Relaxed structures from a DFT study of interstitial H in a stack of monoclinic HfO2(010) between Mo(110) electrodes

They can include metastable forms and reference structures, such as a clean host or a free molecule. Learned potentials proposed many of the starting structures, and made any amorphous part.

A periodic cell (HHf56Mo75O112), relaxed in r2SCAN:
244
Lattice="10.59 0 0 -1.6816 10.0883 0 0.6864 0.2743 29.7696" pbc="T T T"
Mo 1.242 3.591 0.018
Mo 6.816 7.619 0.009
Mo 9.142 2.896 0.056
Mo 1.407 6.313 0.103
Mo 1.697 8.902 0.057
Mo 9.005 0.205 0.158
Mo 6.682 5.006 0.16
Mo 4.964 0.588 2.128
Mo 2.738 5.294 2.143
Mo 3.021 7.988 2.147
Mo 7.614 1.236 2.166
Mo -0.195 1.917 2.23
Mo 2.468 2.599 2.188
Mo 5.171 3.265 2.151
Mo 7.918 3.955 2.176
Mo -0.021 4.599 2.189
Mo 5.397 5.939 2.171
Mo 8.163 6.679 2.179
Mo 0.266 7.267 2.187
Mo 5.701 8.653 2.152
Mo 8.445 9.344 2.198
Mo 0.555 9.999 2.17
Mo 8.868 0.241 4.413
Mo 1 0.924 4.398
Mo 3.709 1.596 4.371
Mo 6.42 2.269 4.373
Mo 9.12 2.923 4.406
Mo 1.256 3.604 4.386
Mo 3.956 4.28 4.369
Mo 6.657 4.953 4.402
Mo 9.41 5.57 4.401
Mo 1.501 6.277 4.378
Mo 4.21 6.968 4.376
Mo 6.878 7.651 4.352
Mo -0.904 8.361 4.411
Mo 1.778 8.989 4.359
Mo 4.466 9.663 4.392
H 8.51 7.075 5.042
Mo 2.964 7.953 6.535
Mo 4.942 0.555 6.577
Mo 7.651 1.258 6.586
Mo 10.352 1.913 6.627
Mo 2.52 2.614 6.576
Mo 5.196 3.275 6.595
Mo 7.901 3.945 6.639
Mo 0.02 4.619 6.625
Mo 2.717 5.284 6.576
Mo 5.448 5.977 6.607
Mo 0.308 7.327 6.612
Mo 5.684 8.648 6.643
Mo 0.552 10.023 6.61
Mo 8.4 9.327 6.656
Mo 8.094 6.603 6.788
Mo 1.107 0.911 8.7
Mo 6.36 2.248 8.684
Mo 9.167 2.857 8.746
Mo 4.035 7.027 8.655
Mo 1.774 8.966 8.7
Mo 8.769 0.204 8.809
Mo 3.801 1.669 8.849
Mo 1.377 3.535 8.758
Mo 3.925 4.344 8.807
Mo 9.516 5.608 8.774
Mo -0.945 8.319 8.82
Mo 4.538 9.704 8.777
Mo 6.429 5.029 8.91
Mo 1.416 6.181 8.938
Mo 7.011 7.632 8.962
O 3.468 8.564 10.27
O 6.815 3.483 10.378
O 9.409 4.211 10.379
O 0.445 9.188 10.376
O 9.047 1.478 10.53
O 6.704 6.264 10.694
O 3.57 1.45 10.846
O 1.465 6.473 10.98
Hf 0.019 2.651 11.31
Hf 5.014 7.434 11.272
Hf 5.226 2.553 11.404
Hf -0.309 7.417 11.397
Hf 2.662 4.929 11.61
Hf 7.905 4.762 11.728
Hf 2.105 9.739 11.724
Hf 7.452 9.904 11.778
O 0.264 0.84 12.279
O 5.535 0.752 12.291
O 4.423 5.863 12.326
O 9.649 5.848 12.44
O 1.342 3.548 12.633
O 6.037 8.534 12.672
O 3.971 3.469 12.819
O 0.74 8.479 12.85
O 8.67 8.478 12.789
O 9.269 3.406 12.861
O 6.599 3.478 12.858
O 3.367 8.427 12.935
O 8.135 0.843 13.229
O 2.89 0.788 13.297
O 7.15 5.882 13.29
O 1.958 5.822 13.404
Hf 0.146 4.864 13.906
Hf 5.389 4.873 13.909
Hf 4.698 9.846 13.876
Hf -0.557 9.867 13.872
Hf 2.759 2.562 14.301
Hf 8.031 2.585 14.333
Hf 7.294 7.62 14.312
Hf 2.014 7.607 14.358
O 6.28 1.522 14.938
O 0.985 1.556 14.887
O 5.427 6.648 14.922
O 0.146 6.61 14.956
O 8.695 9.018 15.332
O 1.521 3.952 15.438
O 4.166 3.971 15.36
O 9.467 3.98 15.365
O 3.404 9.032 15.41
O 6.059 9.013 15.406
O 6.802 3.983 15.467
O 0.741 9.017 15.464
O 8.944 1.552 15.845
O 3.636 1.567 15.861
O 2.815 6.6 15.929
O 8.104 6.596 15.854
Hf 0.123 2.585 16.466
Hf 5.415 2.579 16.481
Hf -0.698 7.635 16.488
Hf 4.597 7.626 16.505
Hf 2.833 4.822 16.924
Hf 8.127 4.835 16.918
Hf 2.017 9.885 16.92
Hf 7.312 9.886 16.9
O 10.766 0.824 17.516
O 4.624 5.854 17.541
O 9.902 5.873 17.547
O 5.455 0.841 17.559
O 1.416 3.446 17.949
O 5.881 8.499 17.946
O 4.067 3.445 18.046
O 6.713 3.441 17.962
O 9.363 3.44 18.018
O 0.59 8.49 17.963
O 8.523 8.494 18.02
O 3.236 8.498 18.062
O 8.105 0.823 18.433
O 7.255 5.874 18.443
O 2.816 0.827 18.452
O 1.977 5.865 18.464
Hf 0.198 4.844 19.07
Hf 5.492 4.837 19.081
Hf -0.638 9.887 19.065
Hf 4.653 9.884 19.081
Hf 2.779 2.581 19.516
Hf 8.081 2.581 19.497
Hf 1.938 7.624 19.518
Hf 7.231 7.625 19.502
O 1.014 1.553 20.117
O 0.167 6.599 20.131
O 5.455 6.597 20.138
O 6.316 1.544 20.15
O 9.497 3.978 20.521
O 8.654 9.012 20.517
O 1.564 3.979 20.631
O 4.21 3.976 20.565
O 6.857 3.974 20.626
O 0.71 9.02 20.633
O 3.362 9.018 20.562
O 6.005 9.008 20.636
O 8.971 1.544 21.008
O 8.102 6.589 21.031
O 3.656 1.561 21.057
O 2.809 6.594 21.066
Hf 0.146 2.599 21.655
Hf 5.444 2.59 21.669
Hf -0.724 7.634 21.658
Hf 4.578 7.614 21.687
Hf 2.867 4.843 22.123
Hf 8.144 4.836 22.095
Hf 2 9.879 22.099
Hf 7.291 9.884 22.075
O 5.455 0.838 22.733
O 10.763 0.817 22.678
O 4.648 5.857 22.742
O 9.925 5.858 22.689
O 6.753 3.44 23.133
O 9.387 3.421 23.137
O 1.47 3.471 23.134
O 0.547 8.512 23.143
O 3.193 8.493 23.237
O 5.831 8.487 23.173
O 8.483 8.475 23.171
O 4.114 3.455 23.262
O 8.099 0.788 23.611
O 2.88 0.786 23.687
O 2.022 5.887 23.693
O 7.291 5.872 23.676
Hf 0.211 4.875 24.232
Hf -0.708 9.9 24.243
Hf 5.535 4.825 24.298
Hf 4.59 9.898 24.264
Hf 2.849 2.564 24.686
Hf 8.168 2.554 24.655
Hf 1.849 7.66 24.71
Hf 7.183 7.656 24.686
O 1.076 1.602 25.167
O 0.087 6.645 25.242
O 6.414 1.5 25.361
O 5.404 6.591 25.353
O 9.523 4.002 25.57
O 8.519 9.068 25.642
O 6.934 3.887 25.786
O 4.311 4.032 25.835
O 3.228 9.062 25.771
O 1.618 3.934 25.898
O 0.559 8.984 25.869
O 5.873 8.987 25.887
O 9.247 1.491 26.087
O 3.88 1.672 26.241
O 2.687 6.656 26.335
O 7.988 6.687 26.309
Hf 4.446 7.665 26.803
Hf 0.344 2.561 26.892
Hf 9.733 7.687 26.867
Hf 5.691 2.556 26.992
Hf 8.29 4.831 27.159
Hf 2.966 4.854 27.197
Hf 1.566 10.14 27.231
Hf 7.003 10.055 27.213
O 1.509 1.026 27.602
O 10.042 5.825 27.62
O 7.219 1.325 27.91
O 9.341 3.261 27.923
O 4.541 5.995 28.052
O 6.642 4.103 28.294
O 8.528 9.064 28.3
O 4.969 0.349 28.375
Mo 1.724 1.288 29.633
Mo 10.085 6.02 29.609
Mo 5.047 9.989 29.55
Mo 7.189 2.493 29.748
Mo 4.593 4.483 29.652
Mo 5.002 7.292 29.708
Mo -0.267 8.577 29.693
Mo 4.352 1.884 29.759

A periodic cell (HHf56Mo75O112), relaxed in r2SCAN:
244
Lattice="10.59 0 0 -1.6816 10.0883 0 0.6864 0.2743 29.7696" pbc="T T T"
Mo 1.24 3.593 0.017
Mo 6.811 7.621 0.009
Mo 9.141 2.897 0.056
Mo 1.402 6.318 0.103
Mo 1.695 8.904 0.058
Mo 9.004 0.207 0.159
Mo 6.678 5.008 0.156
Mo 4.957 0.586 2.13
Mo 5.16 3.261 2.143
Mo 2.734 5.295 2.142
Mo 3.017 7.988 2.148
Mo 7.609 1.238 2.163
Mo -0.2 1.92 2.232
Mo 2.461 2.598 2.189
Mo 7.917 3.958 2.174
Mo -0.022 4.602 2.187
Mo 5.394 5.941 2.172
Mo 8.158 6.683 2.18
Mo 0.261 7.271 2.188
Mo 5.699 8.658 2.154
Mo 8.445 9.347 2.196
Mo 0.544 9.995 2.175
Mo 8.862 0.252 4.412
Mo 0.988 0.917 4.398
Mo 3.702 1.594 4.37
Mo 6.41 2.264 4.372
Mo 9.112 2.936 4.405
Mo 1.253 3.603 4.387
Mo 3.947 4.281 4.37
Mo 6.61 4.919 4.378
Mo 9.438 5.602 4.398
Mo 1.5 6.281 4.378
Mo 4.21 6.974 4.381
Mo 6.907 7.69 4.353
Mo -0.946 8.327 4.435
Mo 1.763 8.986 4.36
Mo 4.463 9.662 4.393
H 7.795 6.186 5.021
Mo 2.955 7.957 6.537
Mo 4.937 0.557 6.577
Mo 7.648 1.263 6.586
Mo 10.35 1.917 6.628
Mo 2.516 2.617 6.575
Mo 5.186 3.275 6.598
Mo 7.904 3.94 6.648
Mo 0.018 4.627 6.623
Mo 2.709 5.287 6.575
Mo 5.441 5.987 6.62
Mo 0.291 7.331 6.608
Mo 5.683 8.656 6.645
Mo 8.395 9.323 6.646
Mo 0.544 10.024 6.609
Mo 8.119 6.644 6.783
Mo 1.09 0.926 8.689
Mo 6.354 2.252 8.681
Mo 9.156 2.87 8.748
Mo 4.032 7.027 8.654
Mo 1.772 8.973 8.7
Mo 8.767 0.21 8.81
Mo 1.378 3.547 8.758
Mo 3.922 4.345 8.808
Mo 9.512 5.618 8.778
Mo -0.945 8.333 8.828
Mo 4.535 9.711 8.779
Mo 3.792 1.669 8.854
Mo 6.43 5.036 8.91
Mo 1.411 6.186 8.937
Mo 7.012 7.639 8.962
O 3.468 8.569 10.267
O 6.818 3.485 10.375
O 9.419 4.211 10.38
O 0.462 9.173 10.389
O 9.042 1.48 10.535
O 6.703 6.271 10.696
O 3.571 1.449 10.85
O 1.467 6.47 10.981
Hf 0.02 2.648 11.312
Hf 5.008 7.436 11.276
Hf 5.231 2.552 11.404
Hf -0.306 7.416 11.401
Hf 2.664 4.926 11.61
Hf 7.908 4.765 11.725
Hf 2.106 9.737 11.728
Hf 7.456 9.902 11.776
O 0.27 0.836 12.276
O 5.54 0.751 12.291
O 4.425 5.859 12.326
O 9.651 5.846 12.443
O 1.345 3.545 12.634
O 6.042 8.533 12.67
O 3.975 3.467 12.819
O 8.674 8.476 12.79
O 9.272 3.404 12.861
O 6.603 3.477 12.856
O 3.374 8.422 12.932
O 0.744 8.476 12.857
O 8.14 0.84 13.231
O 2.894 0.786 13.3
O 7.154 5.881 13.289
O 1.963 5.82 13.405
Hf 0.15 4.862 13.907
Hf 5.393 4.87 13.909
Hf 4.703 9.845 13.876
Hf -0.554 9.865 13.874
Hf 2.762 2.56 14.302
Hf 8.035 2.584 14.332
Hf 7.297 7.618 14.312
Hf 2.018 7.604 14.36
O 6.283 1.521 14.937
O 0.988 1.555 14.886
O 5.43 6.647 14.921
O 0.151 6.607 14.958
O 8.698 9.016 15.332
O 1.525 3.95 15.439
O 4.17 3.969 15.36
O 9.471 3.979 15.365
O 3.407 9.03 15.408
O 6.063 9.011 15.405
O 6.805 3.982 15.466
O 0.744 9.016 15.466
O 8.948 1.551 15.845
O 3.64 1.566 15.861
O 2.819 6.598 15.93
O 8.108 6.594 15.853
Hf 0.126 2.583 16.466
Hf 5.419 2.578 16.48
Hf -0.694 7.633 16.489
Hf 4.601 7.624 16.505
Hf 2.837 4.821 16.924
Hf 8.131 4.833 16.918
Hf 2.021 9.884 16.921
Hf 7.315 9.885 16.899
O 10.77 0.822 17.515
O 4.629 5.853 17.54
O 9.905 5.872 17.547
O 5.46 0.839 17.557
O 1.42 3.444 17.949
O 5.885 8.498 17.945
O 4.071 3.444 18.046
O 6.717 3.44 17.961
O 9.367 3.439 18.018
O 0.594 8.488 17.964
O 8.526 8.492 18.02
O 3.24 8.496 18.061
O 8.109 0.822 18.433
O 7.258 5.873 18.443
O 2.82 0.826 18.452
O 1.981 5.863 18.464
Hf 0.202 4.843 19.07
Hf 5.496 4.836 19.08
Hf -0.635 9.886 19.065
Hf 4.657 9.883 19.08
Hf 2.783 2.58 19.515
Hf 8.084 2.58 19.496
Hf 1.942 7.623 19.517
Hf 7.234 7.624 19.501
O 6.319 1.543 20.149
O 1.017 1.552 20.117
O 0.17 6.598 20.13
O 5.458 6.596 20.137
O 9.5 3.977 20.52
O 8.657 9.011 20.516
O 1.566 3.979 20.631
O 4.212 3.976 20.564
O 6.86 3.973 20.625
O 0.713 9.019 20.632
O 3.365 9.018 20.561
O 6.008 9.007 20.635
O 8.974 1.544 21.008
O 8.106 6.588 21.03
O 3.659 1.56 21.056
O 2.812 6.593 21.066
Hf 0.149 2.598 21.654
Hf 5.447 2.589 21.668
Hf -0.721 7.634 21.657
Hf 4.581 7.614 21.686
Hf 2.87 4.843 22.122
Hf 8.147 4.835 22.094
Hf 2.003 9.879 22.098
Hf 7.293 9.883 22.074
O 5.458 0.837 22.732
O 10.766 0.816 22.677
O 4.65 5.856 22.741
O 9.928 5.857 22.688
O 6.755 3.439 23.133
O 9.39 3.421 23.137
O 1.473 3.471 23.133
O 0.549 8.511 23.142
O 3.195 8.492 23.236
O 5.834 8.486 23.173
O 8.485 8.475 23.17
O 4.116 3.454 23.261
O 8.102 0.788 23.61
O 2.883 0.786 23.685
O 2.024 5.887 23.692
O 7.293 5.871 23.675
Hf 0.213 4.874 24.231
Hf -0.706 9.9 24.242
Hf 5.538 4.825 24.297
Hf 4.593 9.898 24.263
Hf 2.85 2.563 24.684
Hf 8.17 2.554 24.654
Hf 1.851 7.66 24.708
Hf 7.185 7.656 24.684
O 1.077 1.602 25.166
O 0.088 6.645 25.241
O 6.415 1.5 25.36
O 5.406 6.591 25.351
O 9.525 4.002 25.57
O 8.521 9.068 25.641
O 6.935 3.887 25.785
O 4.311 4.032 25.833
O 3.23 9.063 25.77
O 1.619 3.934 25.897
O 0.561 8.984 25.869
O 5.875 8.986 25.887
O 9.248 1.491 26.088
O 3.881 1.673 26.24
O 2.687 6.656 26.333
O 7.99 6.687 26.307
Hf 4.447 7.665 26.801
Hf 0.345 2.561 26.891
Hf 9.734 7.688 26.864
Hf 5.692 2.557 26.991
Hf 8.29 4.832 27.158
Hf 2.967 4.854 27.194
Hf 1.567 10.14 27.23
Hf 7.002 10.056 27.213
O 1.51 1.026 27.601
O 10.043 5.828 27.622
O 7.217 1.325 27.91
O 9.342 3.262 27.922
O 4.541 5.997 28.051
O 6.642 4.104 28.292
O 8.527 9.062 28.3
O 4.967 0.351 28.377
Mo 5.044 9.988 29.548
Mo 1.719 1.288 29.631
Mo 10.077 6.021 29.611
Mo 7.186 2.494 29.749
Mo 4.586 4.483 29.652
Mo 4.996 7.296 29.708
Mo -0.274 8.576 29.696
Mo 4.344 1.883 29.759

A periodic cell (HHf56Mo75O112), relaxed in r2SCAN:
244
Lattice="10.59 0 0 -1.6816 10.0883 0 0.6864 0.2743 29.7696" pbc="T T T"
Mo 1.24 3.592 0.018
Mo 6.809 7.622 0.01
Mo 9.141 2.894 0.056
Mo 1.403 6.316 0.099
Mo 1.695 8.902 0.056
Mo 9.003 0.203 0.161
Mo 6.685 5.011 0.152
Mo 4.959 0.584 2.131
Mo 5.161 3.262 2.138
Mo 2.733 5.294 2.139
Mo 3.02 7.986 2.145
Mo 7.607 1.235 2.161
Mo -0.199 1.917 2.229
Mo 2.462 2.598 2.188
Mo 7.918 3.955 2.172
Mo -0.022 4.6 2.184
Mo 5.392 5.939 2.163
Mo 8.16 6.68 2.196
Mo 0.264 7.268 2.185
Mo 5.705 8.649 2.165
Mo 8.448 9.34 2.198
Mo 0.545 9.992 2.174
Mo 6.595 4.948 4.348
Mo 8.864 0.24 4.413
Mo 0.99 0.916 4.397
Mo 3.705 1.592 4.366
Mo 6.413 2.264 4.374
Mo 9.114 2.923 4.396
Mo 1.254 3.601 4.385
Mo 3.947 4.282 4.367
Mo 9.436 5.623 4.383
Mo 1.5 6.279 4.377
Mo 4.207 6.976 4.377
Mo 6.929 7.653 4.369
Mo -0.953 8.318 4.435
Mo 1.762 8.984 4.359
Mo 4.468 9.658 4.393
H 7.984 5.339 5.498
Mo 2.961 7.953 6.535
Mo 4.937 0.556 6.577
Mo 7.652 1.252 6.587
Mo 10.356 1.912 6.627
Mo 2.52 2.616 6.572
Mo 5.188 3.276 6.593
Mo 0.029 4.622 6.624
Mo 2.711 5.287 6.572
Mo 5.446 5.982 6.621
Mo 0.291 7.328 6.607
Mo 5.679 8.653 6.639
Mo 8.398 9.326 6.646
Mo 0.55 10.02 6.605
Mo 7.908 3.905 6.679
Mo 8.112 6.684 6.756
Mo 1.091 0.929 8.687
Mo 6.349 2.243 8.686
Mo 4.028 7.026 8.654
Mo 1.777 8.968 8.702
Mo 8.765 0.208 8.811
Mo 9.163 2.867 8.751
Mo 1.385 3.546 8.755
Mo 3.922 4.343 8.81
Mo 9.511 5.618 8.771
Mo -0.94 8.337 8.824
Mo 4.538 9.707 8.781
Mo 3.797 1.665 8.855
Mo 6.426 5.041 8.91
Mo 1.406 6.181 8.939
Mo 7.02 7.638 8.957
O 3.468 8.564 10.269
O 6.816 3.486 10.373
O 9.414 4.213 10.379
O 0.473 9.165 10.39
O 9.039 1.479 10.54
O 6.705 6.277 10.695
O 3.571 1.447 10.85
O 1.462 6.466 10.982
Hf 0.019 2.649 11.311
Hf 5.007 7.435 11.277
Hf 5.23 2.551 11.405
Hf -0.311 7.418 11.401
Hf 2.662 4.926 11.612
Hf 7.907 4.764 11.726
Hf 2.107 9.735 11.731
Hf 7.454 9.903 11.778
O 0.268 0.838 12.277
O 5.539 0.752 12.295
O 4.423 5.861 12.327
O 9.65 5.847 12.445
O 1.343 3.545 12.635
O 6.039 8.533 12.671
O 3.973 3.467 12.821
O 8.672 8.476 12.791
O 9.268 3.405 12.861
O 6.601 3.477 12.857
O 3.372 8.423 12.934
O 0.741 8.475 12.859
O 8.14 0.84 13.234
O 2.892 0.786 13.301
O 7.151 5.881 13.289
O 1.961 5.82 13.406
Hf 0.148 4.862 13.908
Hf 5.392 4.87 13.91
Hf 4.702 9.844 13.877
Hf -0.555 9.865 13.875
Hf 2.761 2.56 14.303
Hf 8.034 2.584 14.334
Hf 7.296 7.618 14.312
Hf 2.017 7.604 14.361
O 6.282 1.521 14.939
O 0.987 1.555 14.888
O 5.429 6.646 14.923
O 0.15 6.606 14.96
O 8.697 9.016 15.333
O 1.523 3.95 15.44
O 4.169 3.969 15.361
O 9.469 3.978 15.366
O 3.407 9.03 15.411
O 6.062 9.011 15.407
O 6.804 3.982 15.467
O 0.743 9.016 15.467
O 8.946 1.551 15.847
O 3.638 1.566 15.862
O 2.819 6.598 15.931
O 8.107 6.593 15.853
Hf 0.125 2.584 16.467
Hf 5.418 2.578 16.481
Hf -0.695 7.634 16.49
Hf 4.6 7.624 16.506
Hf 2.836 4.821 16.925
Hf 8.13 4.833 16.918
Hf 2.02 9.883 16.921
Hf 7.315 9.885 16.9
O 10.769 0.823 17.516
O 4.628 5.853 17.542
O 9.904 5.872 17.548
O 5.459 0.84 17.558
O 1.419 3.444 17.95
O 5.884 8.498 17.946
O 4.07 3.444 18.047
O 6.716 3.44 17.962
O 9.366 3.439 18.019
O 0.593 8.488 17.965
O 8.525 8.492 18.021
O 3.24 8.496 18.063
O 8.108 0.822 18.434
O 7.258 5.873 18.443
O 2.82 0.826 18.453
O 1.98 5.864 18.465
Hf 0.201 4.843 19.07
Hf 5.495 4.837 19.081
Hf -0.635 9.886 19.065
Hf 4.656 9.883 19.081
Hf 2.782 2.581 19.516
Hf 8.084 2.58 19.497
Hf 1.941 7.623 19.518
Hf 7.234 7.625 19.502
O 6.318 1.544 20.15
O 1.016 1.552 20.117
O 0.17 6.598 20.131
O 5.458 6.597 20.138
O 9.5 3.977 20.521
O 8.657 9.012 20.517
O 1.566 3.979 20.632
O 4.212 3.976 20.565
O 6.86 3.974 20.626
O 0.713 9.019 20.633
O 3.365 9.018 20.563
O 6.007 9.008 20.636
O 8.973 1.544 21.009
O 8.106 6.588 21.031
O 3.658 1.561 21.057
O 2.812 6.593 21.066
Hf 0.149 2.599 21.654
Hf 5.447 2.59 21.668
Hf -0.721 7.634 21.658
Hf 4.581 7.615 21.686
Hf 2.87 4.843 22.122
Hf 8.148 4.835 22.095
Hf 2.003 9.879 22.099
Hf 7.293 9.884 22.075
O 5.458 0.838 22.732
O 10.766 0.817 22.678
O 4.65 5.857 22.741
O 9.928 5.858 22.689
O 6.756 3.44 23.133
O 9.39 3.421 23.137
O 1.473 3.471 23.133
O 0.549 8.512 23.142
O 3.196 8.492 23.237
O 5.834 8.487 23.172
O 8.485 8.475 23.171
O 4.116 3.455 23.26
O 8.103 0.789 23.611
O 2.884 0.786 23.687
O 2.025 5.887 23.691
O 7.293 5.872 23.674
Hf 0.214 4.874 24.231
Hf -0.706 9.901 24.242
Hf 5.538 4.825 24.297
Hf 4.593 9.898 24.263
Hf 2.851 2.564 24.684
Hf 8.17 2.554 24.655
Hf 1.852 7.661 24.709
Hf 7.185 7.657 24.685
O 1.078 1.602 25.165
O 0.09 6.644 25.241
O 6.415 1.501 25.359
O 5.407 6.591 25.351
O 9.526 4.002 25.57
O 8.521 9.068 25.64
O 6.936 3.887 25.786
O 4.312 4.033 25.832
O 3.23 9.064 25.77
O 1.62 3.935 25.896
O 0.562 8.984 25.869
O 5.875 8.987 25.886
O 9.249 1.491 26.087
O 3.881 1.674 26.241
O 2.689 6.656 26.331
O 7.992 6.686 26.305
Hf 4.447 7.666 26.8
Hf 0.345 2.562 26.891
Hf 9.734 7.687 26.864
Hf 5.691 2.558 26.991
Hf 8.291 4.832 27.159
Hf 2.968 4.854 27.195
Hf 1.567 10.14 27.23
Hf 7.003 10.056 27.212
O 1.51 1.026 27.6
O 10.044 5.828 27.623
O 7.217 1.326 27.908
O 9.341 3.261 27.922
O 4.541 5.998 28.05
O 6.64 4.107 28.294
O 8.525 9.061 28.298
O 4.968 0.353 28.376
Mo 5.046 9.988 29.548
Mo 1.718 1.285 29.632
Mo 4.591 4.478 29.642
Mo 10.071 6.019 29.613
Mo 7.189 2.491 29.748
Mo 4.996 7.3 29.706
Mo -0.274 8.578 29.694
Mo 4.346 1.881 29.759
